Relaxed structures from a DFT study of gaseous Cr(CO)3; name: tricarbonylchromium

They can include metastable forms and fragments. An ion may have rearranged or come apart. Learned potentials proposed many of the starting structures.

The neutral form of Cr(CO)3 (3 C, 1 Cr and 3 O atoms, quintet), relaxed in ωB97X-D3(BJ):
7
pbc="F F F"
Cr -0.023 -0.425 0.036
C 1.006 -1.039 -1.552
O 1.604 -1.333 -2.475
C 0.076 1.524 -0.131
O 0.134 2.663 -0.228
C -1.092 -0.658 1.698
O -1.706 -0.732 2.653

The cation of Cr(CO)3 (3 C, 1 Cr and 3 O atoms, charge +1, sextet), relaxed in ωB97X-D3(BJ):
7
pbc="F F F"
Cr 0.001 0.005 0.002
C 0.964 -1.267 -1.482
O 1.456 -1.922 -2.243
C 0.081 2.172 -0.201
O 0.123 3.285 -0.306
C -1.044 -0.902 1.684
O -1.581 -1.371 2.546

The anion of Cr(CO)3 (3 C, 1 Cr and 3 O atoms, charge -1, sextet), relaxed in ωB97X-D3(BJ):
7
pbc="F F F"
Cr -0.011 -0.414 0.047
C 1.008 -1.006 -1.484
O 1.627 -1.322 -2.417
C 0.029 1.488 -0.162
O 0.055 2.643 -0.292
C -1.042 -0.645 1.666
O -1.666 -0.744 2.643
